Relaxed structures from a DFT study of Zr on W's site beside O on Se's site in free-standing monolayer 2H-WSe2

They can include metastable forms and reference structures, such as a clean host or a free molecule. Learned potentials proposed many of the starting structures, and made any amorphous part.

A slab (OSe71W35Zr, charge +2), relaxed in rev-vdW-DF2:
108
Lattice="19.8263 0 0 -9.9132 17.1701 0 0 0 19" pbc="T T F"
Se 0.002 2.012 7.656
Se 1.677 4.842 7.847
Se 3.288 1.901 7.915
Se 16.52 1.921 7.913
Se -1.684 4.814 7.872
Se 4.972 4.772 7.933
Se 14.858 4.775 7.937
Se 3.313 7.648 7.926
Se 6.614 7.636 7.946
Se -3.317 7.652 7.92
Se -0.001 7.672 7.897
Se -1.655 10.505 7.933
Se 1.652 10.512 7.93
Se 6.572 13.325 7.95
Se 0.003 13.361 7.944
Se 3.29 13.354 7.948
Se -4.901 16.201 7.936
Se 1.639 16.223 7.946
Se 4.922 16.215 7.948
Se 6.605 1.917 7.954
Se 9.918 1.917 7.959
Se 13.213 1.913 7.95
Se 8.263 4.769 7.958
Se 11.56 4.775 7.955
Se 9.915 7.631 7.964
Se 13.209 7.63 7.952
Se -4.95 10.484 7.954
Se 4.955 10.488 7.951
Se 8.263 10.491 7.965
Se 11.56 10.495 7.966
Se -6.57 13.315 7.95
Se -3.292 13.355 7.954
Se 9.92 13.375 7.984
Se -8.185 16.17 7.974
Se -1.64 16.22 7.951
Se 8.194 16.164 7.953
W -1.571 2.885 9.501
W 1.568 2.941 9.482
W -0.001 5.741 9.549
W 6.625 0.008 9.635
W 9.913 0.005 9.64
W 13.197 0.003 9.633
W 16.492 0.015 9.614
W 4.909 2.86 9.613
W 8.258 2.861 9.641
W 11.574 2.873 9.641
W 14.888 2.865 9.617
W -3.302 5.746 9.598
W 3.302 5.723 9.593
W 6.605 5.734 9.632
W 9.91 5.722 9.645
W 13.219 5.723 9.634
W -1.653 8.588 9.604
W 1.65 8.599 9.603
W 4.953 8.579 9.629
W 8.256 8.58 9.644
W 11.571 8.588 9.646
W 14.872 8.574 9.631
W -6.598 11.426 9.646
W -3.294 11.445 9.632
W -0.002 11.448 9.623
W 3.297 11.443 9.63
W 6.601 11.436 9.643
W -4.945 14.305 9.641
W -1.639 14.309 9.635
W 1.646 14.317 9.634
W 4.934 14.303 9.637
W 8.196 14.264 9.648
W -6.534 17.148 9.622
Zr -0.021 0.179 9.652
W 9.909 11.458 9.652
W -8.182 14.265 9.652
O 0.026 2.076 10.519
Se 3.173 1.931 11.241
Se -1.617 4.748 11.236
Se 1.613 4.763 11.244
Se 6.576 1.923 11.309
Se 9.917 1.915 11.324
Se 13.24 1.915 11.315
Se 16.627 1.947 11.258
Se 4.932 4.77 11.295
Se 8.25 4.77 11.322
Se 11.571 4.775 11.327
Se 14.896 4.772 11.298
Se -3.287 7.627 11.304
Se 0.001 7.62 11.27
Se 3.285 7.62 11.292
Se 6.597 7.63 11.325
Se 9.914 7.629 11.327
Se 13.225 7.624 11.324
Se -4.936 10.474 11.32
Se -1.644 10.48 11.307
Se 1.644 10.487 11.307
Se 4.941 10.479 11.318
Se 8.255 10.487 11.329
Se 11.566 10.491 11.332
Se -6.559 13.314 11.344
Se 0.005 13.349 11.317
Se 3.286 13.349 11.32
Se 6.56 13.326 11.337
Se -3.287 13.35 11.32
Se 9.917 13.376 11.319
Se -8.174 16.193 11.307
Se -4.909 16.216 11.329
Se -1.644 16.218 11.323
Se 1.645 16.221 11.326
Se 4.933 16.228 11.309
Se 8.181 16.186 11.313

A slab (OSe71W35Zr, charge +1, net moment 1 μB), relaxed in rev-vdW-DF2:
108
Lattice="19.8263 0 0 -9.9132 17.1701 0 0 0 19" pbc="T T F"
Se 0 2.02 7.658
Se 3.298 1.915 7.922
Se 16.529 1.915 7.922
Se -1.682 4.83 7.871
Se 1.681 4.829 7.872
Se 4.97 4.773 7.949
Se 14.855 4.773 7.95
Se -3.314 7.65 7.938
Se 3.313 7.65 7.938
Se -0.001 7.671 7.912
Se -1.654 10.508 7.947
Se 1.653 10.508 7.947
Se 6.61 1.915 7.965
Se 9.912 1.915 7.975
Se 13.216 1.915 7.965
Se 8.264 4.772 7.972
Se 11.562 4.772 7.972
Se 6.615 7.633 7.964
Se 9.913 7.629 7.978
Se 13.21 7.633 7.964
Se -4.952 10.485 7.964
Se 4.95 10.485 7.964
Se 8.262 10.491 7.976
Se 11.563 10.491 7.976
Se -6.572 13.321 7.961
Se 6.571 13.32 7.961
Se -3.289 13.354 7.963
Se -0.001 13.359 7.959
Se 3.288 13.354 7.963
Se 9.912 13.369 7.986
Se -8.186 16.168 7.963
Se -4.91 16.207 7.951
Se -1.64 16.221 7.963
Se 1.639 16.221 7.963
Se 4.908 16.206 7.95
Se 8.185 16.168 7.963
W -1.572 2.915 9.5
W 1.572 2.913 9.501
W 6.625 0.005 9.645
W 13.2 0.005 9.645
Zr 0 0.182 9.639
W 4.924 2.862 9.626
W 14.902 2.862 9.626
W -3.302 5.734 9.609
W -0.001 5.738 9.56
W 3.301 5.735 9.609
W 6.606 5.728 9.646
W 13.22 5.729 9.646
W -1.651 8.593 9.617
W 1.65 8.593 9.617
W 4.953 8.576 9.642
W 14.872 8.576 9.643
W -3.298 11.445 9.643
W -0.001 11.447 9.637
W 3.297 11.445 9.643
W -4.937 14.303 9.647
W -1.644 14.313 9.647
W 1.642 14.313 9.647
W 4.937 14.304 9.647
W -6.558 17.167 9.62
W 6.555 17.166 9.621
W 9.913 0.003 9.653
W 8.255 2.867 9.655
W 11.57 2.866 9.655
W 9.913 5.721 9.658
W 8.257 8.584 9.657
W 11.568 8.584 9.657
W -6.597 11.43 9.653
W 6.596 11.43 9.653
W 9.913 11.456 9.659
W -8.2 14.268 9.652
W 8.198 14.267 9.652
O -0.001 2.066 10.522
Se 1.615 4.753 11.25
Se 3.182 1.939 11.256
Se 6.58 1.918 11.322
Se 9.912 1.913 11.336
Se 13.246 1.918 11.322
Se 16.644 1.938 11.256
Se -1.616 4.754 11.251
Se 4.931 4.769 11.307
Se 8.252 4.772 11.337
Se 11.574 4.772 11.337
Se 14.894 4.769 11.307
Se -3.287 7.623 11.309
Se -0.001 7.616 11.282
Se 3.286 7.623 11.31
Se 6.6 7.628 11.335
Se 9.912 7.629 11.339
Se 13.225 7.628 11.335
Se -4.941 10.477 11.33
Se -1.646 10.484 11.318
Se 1.645 10.484 11.318
Se 4.939 10.477 11.33
Se 8.257 10.491 11.338
Se 11.569 10.491 11.338
Se -6.566 13.324 11.342
Se -0.001 13.348 11.329
Se 6.565 13.324 11.342
Se -3.289 13.35 11.33
Se 3.288 13.351 11.33
Se 9.912 13.373 11.324
Se -8.182 16.195 11.306
Se -4.927 16.222 11.325
Se -1.647 16.22 11.335
Se 1.646 16.22 11.335
Se 4.925 16.222 11.326
Se 8.181 16.194 11.305

A slab (OSe71W35Zr), relaxed in rev-vdW-DF2:
108
Lattice="19.8263 0 0 -9.9132 17.1701 0 0 0 19" pbc="T T F"
Se 0 2.012 7.657
Se 3.304 1.917 7.924
Se 16.523 1.917 7.923
Se -1.679 4.818 7.883
Se 1.679 4.818 7.883
Se -3.313 7.647 7.94
Se 3.313 7.647 7.941
Se 0 7.669 7.915
Se 6.609 1.914 7.968
Se 9.913 1.916 7.978
Se 13.217 1.914 7.967
Se 4.97 4.775 7.952
Se 8.265 4.771 7.973
Se 11.561 4.771 7.973
Se 14.857 4.775 7.951
Se 6.613 7.632 7.967
Se 9.913 7.631 7.979
Se 13.213 7.632 7.967
Se -4.95 10.486 7.966
Se -1.652 10.506 7.95
Se 1.652 10.506 7.95
Se 4.95 10.485 7.966
Se 8.264 10.493 7.977
Se 11.563 10.493 7.977
Se -6.568 13.32 7.96
Se 6.568 13.319 7.96
Se -3.289 13.353 7.964
Se 0 13.36 7.963
Se 3.289 13.353 7.964
Se 9.913 13.377 7.992
Se -8.182 16.166 7.961
Se -4.909 16.21 7.956
Se -1.638 16.22 7.964
Se 1.638 16.22 7.963
Se 4.909 16.209 7.955
Se 8.183 16.166 7.96
W -1.574 2.894 9.506
W 1.574 2.894 9.507
W 3.349 0.003 9.62
W 6.632 0.002 9.647
W 13.195 0.002 9.645
W 16.477 0.003 9.619
Zr 0 0.182 9.635
W 4.928 2.867 9.629
W 14.898 2.867 9.627
W -3.301 5.734 9.611
W 0 5.742 9.565
W 3.302 5.734 9.612
W 6.608 5.726 9.647
W 13.219 5.726 9.647
W -4.951 8.578 9.643
W -1.651 8.59 9.619
W 1.651 8.59 9.619
W 4.951 8.578 9.643
W -3.295 11.445 9.644
W 0 11.448 9.638
W 3.295 11.445 9.644
W -4.936 14.302 9.648
W -1.645 14.313 9.648
W 1.645 14.313 9.648
W 4.936 14.303 9.646
W 9.913 0.002 9.654
W 8.254 2.867 9.655
W 11.573 2.867 9.655
W 9.913 5.723 9.658
W 8.257 8.585 9.656
W 11.569 8.585 9.656
W -6.597 11.431 9.654
W 6.597 11.431 9.653
W 9.913 11.459 9.659
W -8.188 14.271 9.652
W 8.188 14.271 9.651
O 0 2.06 10.528
Se -1.615 4.745 11.248
Se 1.614 4.746 11.248
Se 3.192 1.939 11.261
Se 6.58 1.917 11.322
Se 9.914 1.914 11.333
Se 13.246 1.917 11.321
Se 16.634 1.939 11.259
Se 4.933 4.771 11.31
Se 8.254 4.772 11.337
Se 11.573 4.772 11.336
Se 14.894 4.771 11.309
Se -3.286 7.622 11.311
Se 0 7.616 11.285
Se 3.286 7.622 11.311
Se 6.599 7.628 11.333
Se 9.913 7.631 11.337
Se 13.227 7.628 11.332
Se -4.94 10.478 11.329
Se -1.645 10.483 11.318
Se 1.645 10.483 11.318
Se 4.94 10.479 11.329
Se 8.259 10.493 11.336
Se 11.568 10.493 11.336
Se -6.563 13.323 11.343
Se 0 13.35 11.327
Se 6.562 13.324 11.342
Se -3.289 13.35 11.33
Se 3.289 13.35 11.33
Se 9.913 13.382 11.318
Se -8.182 16.195 11.303
Se -4.927 16.225 11.321
Se -1.644 16.218 11.337
Se 1.645 16.219 11.336
Se 4.927 16.225 11.32
Se 8.181 16.195 11.302

A slab (OSe71W35Zr, charge -1, net moment 1 μB), relaxed in rev-vdW-DF2:
108
Lattice="19.8263 0 0 -9.9132 17.1701 0 0 0 19" pbc="T T F"
Se 0 2.009 7.657
Se 3.299 1.916 7.923
Se 16.527 1.917 7.925
Se -1.677 4.813 7.888
Se 1.676 4.813 7.887
Se 3.311 7.645 7.95
Se 0 7.665 7.925
Se -8.192 16.164 7.927
Se 8.191 16.164 7.928
Se 6.607 1.913 7.969
Se 9.914 1.914 7.981
Se 13.22 1.913 7.97
Se 4.966 4.775 7.955
Se 8.264 4.771 7.98
Se 11.563 4.771 7.981
Se 14.86 4.775 7.957
Se -3.311 7.644 7.951
Se 6.612 7.633 7.976
Se 9.913 7.631 7.986
Se 13.215 7.633 7.977
Se -4.951 10.487 7.972
Se -1.652 10.504 7.96
Se 1.652 10.504 7.96
Se 4.951 10.488 7.972
Se 8.261 10.492 7.983
Se 11.565 10.492 7.983
Se -6.58 13.327 7.964
Se 6.58 13.327 7.964
Se -3.293 13.353 7.969
Se 0 13.359 7.968
Se 3.293 13.353 7.97
Se 9.913 13.363 7.987
Se -4.921 16.209 7.952
Se -1.641 16.218 7.968
Se 1.642 16.218 7.969
Se 4.921 16.209 7.953
W -1.564 2.886 9.509
W 1.565 2.886 9.508
W 3.335 0 9.611
W 6.621 0 9.645
W 13.205 0 9.647
W 16.491 0 9.613
Zr 0 0.156 9.602
W 4.928 2.867 9.628
W 14.899 2.867 9.63
W -3.298 5.73 9.619
W 0 5.736 9.573
W 3.298 5.73 9.618
W -1.65 8.589 9.628
W 1.65 8.588 9.628
W 0 11.448 9.645
W -8.213 14.282 9.646
W -4.942 14.306 9.647
W 4.942 14.306 9.648
W 8.212 14.282 9.647
W 9.913 0.001 9.656
W 8.253 2.863 9.658
W 11.573 2.863 9.659
W 6.604 5.724 9.653
W 9.913 5.722 9.664
W 13.222 5.724 9.653
W -4.949 8.581 9.651
W 4.949 8.581 9.651
W 8.258 8.585 9.663
W 11.568 8.585 9.663
W -6.595 11.436 9.658
W -3.297 11.445 9.65
W 3.297 11.445 9.651
W 6.596 11.436 9.658
W 9.913 11.451 9.661
W -1.646 14.311 9.652
W 1.646 14.311 9.652
O 0 2.052 10.54
Se 3.188 1.93 11.254
Se 6.575 1.913 11.322
Se 9.913 1.911 11.336
Se 13.251 1.913 11.323
Se 16.638 1.931 11.256
Se -1.612 4.733 11.258
Se 1.613 4.733 11.256
Se 4.93 4.765 11.313
Se 8.252 4.768 11.339
Se 11.574 4.769 11.34
Se 14.896 4.765 11.314
Se -3.286 7.618 11.317
Se 0 7.61 11.292
Se 3.286 7.618 11.317
Se 6.598 7.628 11.337
Se 9.913 7.631 11.343
Se 13.228 7.628 11.337
Se -4.942 10.483 11.336
Se -1.646 10.484 11.324
Se 1.646 10.483 11.324
Se 4.942 10.483 11.336
Se 8.258 10.496 11.341
Se 11.569 10.496 11.341
Se -6.581 13.34 11.338
Se 6.581 13.34 11.339
Se -3.296 13.354 11.332
Se 0 13.351 11.332
Se 3.296 13.354 11.332
Se 9.913 13.378 11.318
Se -8.204 16.209 11.317
Se -4.948 16.228 11.318
Se -1.651 16.219 11.335
Se 1.651 16.219 11.336
Se 4.947 16.228 11.319
Se 8.204 16.209 11.318

A slab (OSe71W35Zr, charge -2), relaxed in rev-vdW-DF2:
108
Lattice="19.8263 0 0 -9.9132 17.1701 0 0 0 19" pbc="T T F"
Se -0.002 1.996 7.655
Se 3.294 1.917 7.921
Se 16.532 1.918 7.926
Se -1.673 4.805 7.892
Se 1.672 4.805 7.891
Se -0.001 7.66 7.932
Se -8.206 16.165 7.888
Se -4.933 16.207 7.943
Se 4.933 16.209 7.949
Se 8.2 16.165 7.889
Se 6.605 1.911 7.965
Se 9.915 1.912 7.982
Se 13.223 1.913 7.971
Se 4.963 4.775 7.955
Se 8.263 4.771 7.983
Se 11.565 4.771 7.985
Se 14.865 4.776 7.961
Se -3.309 7.642 7.958
Se 3.309 7.643 7.954
Se 6.61 7.634 7.98
Se 9.914 7.632 7.99
Se 13.217 7.634 7.983
Se -4.953 10.49 7.975
Se -1.653 10.503 7.964
Se 1.652 10.503 7.964
Se 4.953 10.492 7.975
Se 8.259 10.491 7.985
Se 11.567 10.491 7.985
Se -6.596 13.337 7.965
Se 6.595 13.338 7.965
Se -3.298 13.352 7.969
Se 0.001 13.357 7.97
Se 3.298 13.353 7.971
Se 9.912 13.35 7.974
Se -1.645 16.216 7.969
Se 1.646 16.217 7.971
W -1.554 2.875 9.513
W 1.554 2.873 9.509
Zr -0.002 0.123 9.568
W 4.929 2.866 9.624
W 14.899 2.867 9.63
W -3.293 5.727 9.625
W 0 5.731 9.578
W 3.295 5.727 9.62
W -1.648 8.588 9.634
W 1.649 8.587 9.632
W 0 11.448 9.648
W -8.244 14.291 9.637
W -4.949 14.31 9.643
W 4.95 14.309 9.645
W 8.242 14.292 9.638
W -6.594 17.164 9.599
W -3.302 17.166 9.641
W 3.302 17.168 9.645
W 6.592 17.166 9.604
W 9.913 -0.001 9.655
W 8.252 2.86 9.657
W 11.575 2.861 9.66
W 6.601 5.723 9.653
W 9.913 5.722 9.667
W 13.225 5.724 9.658
W -4.947 8.584 9.656
W 4.947 8.584 9.653
W 8.257 8.585 9.666
W 11.569 8.585 9.667
W -6.596 11.443 9.658
W -3.299 11.446 9.652
W 3.299 11.446 9.652
W 6.595 11.444 9.658
W 9.913 11.449 9.659
W -1.649 14.308 9.651
W 1.649 14.309 9.652
O 0 2.041 10.553
Se 3.185 1.921 11.244
Se 6.571 1.909 11.318
Se 9.912 1.908 11.335
Se 13.255 1.91 11.323
Se 16.642 1.922 11.25
Se -1.609 4.723 11.265
Se 1.613 4.722 11.261
Se 4.927 4.76 11.312
Se 8.25 4.765 11.338
Se 11.575 4.766 11.34
Se 14.899 4.762 11.318
Se -3.285 7.617 11.321
Se 0.001 7.607 11.296
Se 3.286 7.615 11.318
Se 6.597 7.627 11.337
Se 9.913 7.632 11.345
Se 13.229 7.629 11.34
Se -4.946 10.491 11.337
Se -1.647 10.486 11.326
Se 1.647 10.485 11.326
Se 4.946 10.489 11.337
Se 8.257 10.499 11.34
Se 11.569 10.5 11.341
Se -6.603 13.36 11.329
Se -3.305 13.359 11.33
Se 0 13.353 11.332
Se 3.304 13.358 11.331
Se 6.602 13.359 11.332
Se 9.913 13.375 11.319
Se -8.23 16.226 11.33
Se -4.968 16.23 11.311
Se -1.658 16.218 11.33
Se 1.656 16.219 11.332
Se 4.967 16.231 11.314
Se 8.229 16.225 11.333
